Relaxed crystal structures

TmAgSn (F-43m), relaxed in r2SCAN+rVV10:
{"group": "F-43m", "cell": {"a": 6.6}, "sites": [["Tm", "4a", 0, 0, 0], ["Sn", "4b", 0.5, 0.5, 0.5], ["Ag", "4c", 0.25, 0.25, 0.25]]}

TmMgAgSb2 (P3m1), relaxed in r2SCAN+rVV10:
{"group": "P3m1", "cell": {"a": 4.496, "c": 7.309}, "sites": [["Tm", "1a", 0, 0, 0], ["Sb", "1b", "1/3", "2/3", 0.2124], ["Mg", "1b", "1/3", "2/3", 0.5987], ["Sb", "1c", "2/3", "1/3", 0.756], ["Ag", "1c", "2/3", "1/3", 0.3619]]}

TmMgAgAs2 (P3m1), relaxed in r2SCAN+rVV10:
{"group": "P3m1", "cell": {"a": 4.227, "c": 6.868}, "sites": [["Tm", "1a", 0, 0, 0], ["As", "1b", "1/3", "2/3", 0.2077], ["Mg", "1b", "1/3", "2/3", 0.6], ["As", "1c", "2/3", "1/3", 0.7529], ["Ag", "1c", "2/3", "1/3", 0.3537]]}

Tm3Ag3Sb4 (I-43d), relaxed in r2SCAN+rVV10:
{"group": "I-43d", "cell": {"a": 9.782}, "sites": [["Tm", "12a", 0.375, 0, 0.25], ["Ag", "12b", 0.875, 0, 0.25], ["Sb", "16c", 0.0865, 0.0865, 0.0865]]}

TmAgGeTe3 (P3m1), relaxed in r2SCAN+rVV10:
{"group": "P3m1", "cell": {"a": 4.247, "c": 10.671}, "sites": [["Tm", "1a", 0, 0, 0], ["Te", "1b", "1/3", "2/3", 0.1665], ["Ag", "1c", "2/3", "1/3", 0.3279], ["Te", "1a", 0, 0, 0.4962], ["Ge", "1b", "1/3", "2/3", 0.6375], ["Te", "1c", "2/3", "1/3", 0.8333]]}

TmZrPtAgSn2 (R3m), relaxed in r2SCAN+rVV10:
{"group": "R3m", "cell": {"a": 4.56, "c": 22.529}, "sites": [["Tm", "3a", 0, 0, 0], ["Pt", "3a", 0, 0, 0.1242], ["Sn", "3a", 0, 0, 0.2456], ["Zr", "3a", 0, 0, 0.4958], ["Ag", "3a", 0, 0, 0.6212], ["Sn", "3a", 0, 0, 0.7497]]}

TmZr2Pt2AgSn3 (P3m1), relaxed in r2SCAN+rVV10:
{"group": "P3m1", "cell": {"a": 4.536, "c": 11.19}, "sites": [["Tm", "1a", 0, 0, 0], ["Pt", "1a", 0, 0, 0.2513], ["Sn", "1a", 0, 0, 0.4945], ["Zr", "1b", "1/3", "2/3", 0.328], ["Pt", "1b", "1/3", "2/3", 0.5736], ["Sn", "1b", "1/3", "2/3", 0.8199], ["Zr", "1c", "2/3", "1/3", 0.6546], ["Ag", "1c", "2/3", "1/3", 0.9067], ["Sn", "1c", "2/3", "1/3", 0.166]]}

TmTh2Pt2AgSn3 (P3m1), relaxed in HSEsol:
{"group": "P3m1", "cell": {"a": 4.715, "c": 11.615}, "sites": [["Tm", "1a", 0, 0, 0], ["Pt", "1a", 0, 0, 0.2392], ["Sn", "1a", 0, 0, 0.4913], ["Th", "1b", "1/3", "2/3", 0.324], ["Pt", "1b", "1/3", "2/3", 0.5751], ["Sn", "1b", "1/3", "2/3", 0.8333], ["Th", "1c", "2/3", "1/3", 0.6601], ["Ag", "1c", "2/3", "1/3", 0.9167], ["Sn", "1c", "2/3", "1/3", 0.1571]]}

TmTh2Pt2AgPbSn2 (P3m1), relaxed in HSEsol:
{"group": "P3m1", "cell": {"a": 4.731, "c": 11.642}, "sites": [["Tm", "1a", 0, 0, 0], ["Pt", "1a", 0, 0, 0.2365], ["Pb", "1a", 0, 0, 0.4922], ["Th", "1b", "1/3", "2/3", 0.3248], ["Pt", "1b", "1/3", "2/3", 0.5817], ["Sn", "1b", "1/3", "2/3", 0.835], ["Th", "1c", "2/3", "1/3", 0.6628], ["Ag", "1c", "2/3", "1/3", 0.9184], ["Sn", "1c", "2/3", "1/3", 0.1583]]}

TmTh2Pt2AgSn3 (P3m1), relaxed in r2SCAN+rVV10:
{"group": "P3m1", "cell": {"a": 4.742, "c": 11.704}, "sites": [["Tm", "1a", 0, 0, 0], ["Pt", "1a", 0, 0, 0.2387], ["Sn", "1a", 0, 0, 0.4914], ["Th", "1b", "1/3", "2/3", 0.324], ["Pt", "1b", "1/3", "2/3", 0.5748], ["Sn", "1b", "1/3", "2/3", 0.8345], ["Th", "1c", "2/3", "1/3", 0.6606], ["Ag", "1c", "2/3", "1/3", 0.9173], ["Sn", "1c", "2/3", "1/3", 0.1565]]}

TmTh2Pt2AgSn3 (Imm2), relaxed in r2SCAN+rVV10:
{"group": "Imm2", "cell": {"a": 4.735, "b": 14.282, "c": 6.739}, "sites": [["Tm", "2a", 0, 0, 0], ["Th", "4d", 0, 0.3309, 0.0132], ["Sn", "2a", 0, 0, 0.5125], ["Sn", "4d", 0, 0.3368, 0.5094], ["Ag", "2b", 0, 0.5, 0.7494], ["Pt", "4d", 0, 0.1652, 0.7649]]}

TmTh2Pt2AgSn3 (Amm2), relaxed in r2SCAN+rVV10:
{"group": "Amm2", "cell": {"a": 4.252, "b": 13.015, "c": 7.526}, "sites": [["Tm", "2b", 0.5, 0, 0.59], ["Th", "4e", 0.5, 0.296, 0.7018], ["Sn", "2a", 0, 0, 0.2694], ["Sn", "4d", 0, 0.1287, 0.8599], ["Pt", "4d", 0, 0.3324, -0.0024], ["Ag", "2b", 0.5, 0, -0.0124]]}
